Relaxed structures: Fd-3m Si(110) on I4/mmm Ba4Sb2O(001)

4 cells of Si(110) on 3 of Ba4Sb2O(001), with [1-10] along [1-10]; the film is strained by +2.6% and −3.3% in the plane and −0.2% along its normal. The learned potential PET-MAD placed the film on the substrate, for up to three pairs of terminations. DFT then relaxed up to 6 Å on each side of the interface, with the rest of the substrate held and the rest of the film rigid, and the same atoms of each slab alone.

The interface (Ba36H8O9Sb18Si96), relaxed in r2SCAN+rVV10:
167
Lattice="5.2513 5.2513 0 -10.5025 5.2513 0 0 0 64" pbc="T T F"
Ba 0 0.003 7.569
Ba -5.252 5.254 7.569
Ba 0 5.254 7.569
Sb -2.625 2.626 8.136
Sb 2.627 2.626 8.136
Sb -2.625 7.878 8.136
O -10.497 5.254 10.205
O -5.246 5.254 10.205
O 0.005 5.254 10.205
Ba -5.248 2.629 10.556
Ba 0.003 2.629 10.556
Ba -7.879 5.251 10.553
Ba -2.628 5.251 10.553
Ba 2.623 5.251 10.553
Ba -5.248 7.88 10.556
Sb -2.626 2.626 13.19
Sb 2.626 2.626 13.19
Sb -2.626 7.877 13.19
Ba 0 0 13.79
Ba -5.251 5.251 13.79
Ba 0 5.251 13.79
Ba -2.626 2.626 16.689
Ba 2.626 2.626 16.689
Ba -2.626 7.877 16.689
Sb 0 0 17.289
Sb -5.251 5.251 17.289
Sb 0 5.251 17.289
Ba -5.251 2.626 19.797
O -2.626 2.626 19.797
Ba 0 2.626 19.797
O 2.626 2.626 19.797
Ba -7.877 5.251 19.797
Ba -2.626 5.251 19.797
Ba 2.626 5.251 19.797
Ba -5.251 7.877 19.797
O -2.626 7.877 19.797
Sb 0 0 22.306
Sb -5.251 5.251 22.306
Sb 0 5.251 22.306
Ba -2.626 2.626 22.906
Ba 2.626 2.626 22.906
Ba -2.626 7.877 22.906
Ba 0 0 25.805
Ba -5.251 5.251 25.805
Ba 0 5.251 25.805
Sb -2.626 2.626 26.405
Sb 2.626 2.626 26.405
Sb -2.626 7.877 26.405
O 5.22 5.232 28.594
O -0.008 5.286 28.579
O -5.216 5.247 28.724
Ba -0.003 2.621 28.823
Ba -7.893 5.283 28.772
Ba -2.589 5.256 28.832
Ba -5.289 7.89 28.82
Ba -5.208 2.634 28.872
Ba 2.598 5.214 28.937
Sb -2.68 8.092 31.334
Sb 2.537 2.541 31.449
Sb -2.472 2.529 31.485
Ba -5.227 5.378 31.75
Ba -10.353 5.214 31.768
Ba -0.346 5.441 31.907
Si -1.305 1.949 33.939
Si 1.075 2.484 33.931
Si -5.453 3.257 34.126
Si -2.835 5.9 34.128
Si -2.523 8.208 34.131
Si 3.632 4.859 34.182
Si 1.379 4.738 34.253
Si -4.921 5.369 34.916
Si -8.555 6.511 35.851
Si -3.538 9.431 35.917
Si -2.185 2.818 35.987
Si -6.259 6.892 36.001
Si -5.833 9.188 36.047
Si -4.497 2.477 36.126
Si -1.905 5.111 36.14
Si 0.392 5.437 36.197
Si -1.245 1.865 37.944
Si 1.067 2.149 37.908
Si -5.218 5.835 37.936
Si -2.562 8.471 37.903
Si -5.49 3.509 37.974
Si 1.397 4.455 38.03
Si 3.7 4.812 37.988
Si -2.897 6.15 37.979
Si -4.533 2.532 39.882
Si -2.221 2.844 39.882
Si -1.907 5.158 39.882
Si 0.404 5.47 39.882
Si -8.471 6.471 39.882
Si -6.16 6.782 39.882
Si -5.846 9.096 39.882
Si -3.534 9.408 39.882
Si -1.251 1.876 41.798
Si 1.061 2.188 41.799
Si -5.503 3.5 41.799
Si 1.375 4.501 41.798
Si 3.686 4.813 41.799
Si -5.189 5.814 41.798
Si -2.878 6.126 41.799
Si -2.564 8.44 41.798
Si -4.533 2.532 43.715
Si -2.221 2.844 43.715
Si -1.907 5.158 43.715
Si 0.404 5.47 43.715
Si -8.471 6.471 43.715
Si -6.16 6.782 43.715
Si -5.846 9.096 43.715
Si -3.534 9.408 43.715
Si -1.251 1.876 45.632
Si 1.061 2.188 45.632
Si -5.503 3.5 45.632
Si 1.375 4.501 45.632
Si 3.686 4.813 45.632
Si -5.189 5.814 45.632
Si -2.878 6.126 45.632
Si -2.564 8.44 45.632
Si -4.533 2.532 47.548
Si -2.221 2.844 47.548
Si -1.907 5.158 47.548
Si 0.404 5.47 47.548
Si -8.471 6.471 47.548
Si -6.16 6.782 47.548
Si -5.846 9.096 47.548
Si -3.534 9.408 47.548
Si -1.251 1.876 49.465
Si 1.061 2.188 49.465
Si -5.503 3.5 49.465
Si 1.375 4.501 49.465
Si 3.686 4.813 49.465
Si -5.189 5.814 49.465
Si -2.878 6.126 49.465
Si -2.564 8.44 49.465
Si -4.533 2.536 51.376
Si -2.223 2.85 51.371
Si -1.907 5.162 51.376
Si 0.402 5.476 51.371
Si -8.472 6.474 51.376
Si -6.162 6.788 51.371
Si -5.846 9.1 51.376
Si -3.536 9.414 51.371
Si -1.249 1.881 53.281
Si 1.059 2.198 53.282
Si -5.505 3.511 53.282
Si 1.377 4.507 53.281
Si 3.685 4.824 53.282
Si -5.187 5.82 53.281
Si -2.879 6.137 53.282
Si -2.562 8.445 53.281
Si -4.524 2.532 55.17
Si -2.234 2.865 55.165
Si -1.898 5.157 55.17
Si 0.392 5.491 55.165
Si -8.462 6.47 55.17
Si -6.173 6.804 55.165
Si -5.837 9.096 55.17
Si -3.547 9.429 55.165
H 1.445 1.815 56.405
H -1.638 2.272 56.4
H -5.119 3.128 56.405
H 4.071 4.441 56.405
H 0.988 4.897 56.4
H -2.493 5.753 56.405
H -5.576 6.21 56.4
H -2.951 8.836 56.4

The strained slab of Fd-3m Si(110) alone (H8Si96), relaxed in r2SCAN+rVV10:
104
Lattice="5.2513 5.2513 0 -10.5025 5.2513 0 0 0 35.84" pbc="T T F"
Si 1.154 2.103 6.685
Si -5.409 3.416 6.684
Si 3.78 4.728 6.685
Si -2.784 6.042 6.684
Si -0.983 1.614 7.408
Si 1.643 4.24 7.408
Si -4.921 5.553 7.408
Si -2.295 8.179 7.408
Si -4.578 2.579 8.752
Si -2.277 2.905 8.807
Si -1.952 5.204 8.752
Si 0.348 5.53 8.807
Si -8.516 6.517 8.752
Si -6.215 6.843 8.807
Si -5.89 9.143 8.752
Si -3.59 9.469 8.807
Si -1.269 1.896 10.72
Si 1.048 2.205 10.703
Si -5.516 3.518 10.703
Si 1.357 4.522 10.72
Si 3.674 4.83 10.703
Si -5.207 5.834 10.72
Si -2.89 6.143 10.703
Si -2.582 8.46 10.72
Si -4.556 2.556 12.638
Si -2.244 2.868 12.638
Si -1.93 5.182 12.638
Si 0.382 5.494 12.638
Si -8.494 6.495 12.638
Si -6.183 6.807 12.638
Si -5.869 9.12 12.638
Si -3.557 9.432 12.638
Si -1.274 1.9 14.554
Si 1.038 2.212 14.554
Si -5.526 3.525 14.554
Si 1.352 4.525 14.554
Si 3.664 4.838 14.554
Si -5.212 5.838 14.554
Si -2.901 6.15 14.554
Si -2.587 8.464 14.554
Si -4.556 2.556 16.471
Si -2.244 2.868 16.471
Si -1.93 5.182 16.471
Si 0.382 5.494 16.471
Si -8.494 6.495 16.471
Si -6.183 6.807 16.471
Si -5.869 9.12 16.471
Si -3.557 9.432 16.471
Si -1.274 1.9 18.387
Si 1.038 2.212 18.387
Si -5.526 3.525 18.387
Si 1.352 4.525 18.387
Si 3.664 4.838 18.387
Si -5.212 5.838 18.387
Si -2.901 6.15 18.387
Si -2.587 8.464 18.387
Si -4.556 2.556 20.304
Si -2.244 2.868 20.304
Si -1.93 5.182 20.304
Si 0.382 5.494 20.304
Si -8.494 6.495 20.304
Si -6.183 6.807 20.304
Si -5.869 9.12 20.304
Si -3.557 9.432 20.304
Si -1.274 1.9 22.221
Si 1.038 2.212 22.221
Si -5.526 3.525 22.221
Si 1.352 4.525 22.221
Si 3.664 4.838 22.221
Si -5.212 5.838 22.221
Si -2.901 6.15 22.221
Si -2.587 8.464 22.221
Si -4.556 2.56 24.131
Si -2.246 2.874 24.127
Si -1.93 5.186 24.131
Si 0.38 5.5 24.127
Si -8.494 6.499 24.131
Si -6.185 6.813 24.127
Si -5.869 9.124 24.131
Si -3.559 9.438 24.127
Si -1.272 1.905 26.037
Si 1.036 2.223 26.038
Si -5.528 3.535 26.038
Si 1.354 4.531 26.037
Si 3.662 4.848 26.038
Si -5.21 5.844 26.037
Si -2.902 6.161 26.038
Si -2.584 8.469 26.037
Si -4.547 2.556 27.926
Si -2.257 2.889 27.921
Si -1.921 5.181 27.926
Si 0.369 5.515 27.921
Si -8.485 6.494 27.926
Si -6.195 6.828 27.921
Si -5.86 9.12 27.926
Si -3.57 9.454 27.921
H 1.422 1.839 29.161
H -1.661 2.296 29.156
H -5.142 3.152 29.161
H 4.048 4.465 29.161
H 0.965 4.921 29.156
H -2.516 5.778 29.161
H -5.599 6.234 29.156
H -2.973 8.86 29.156
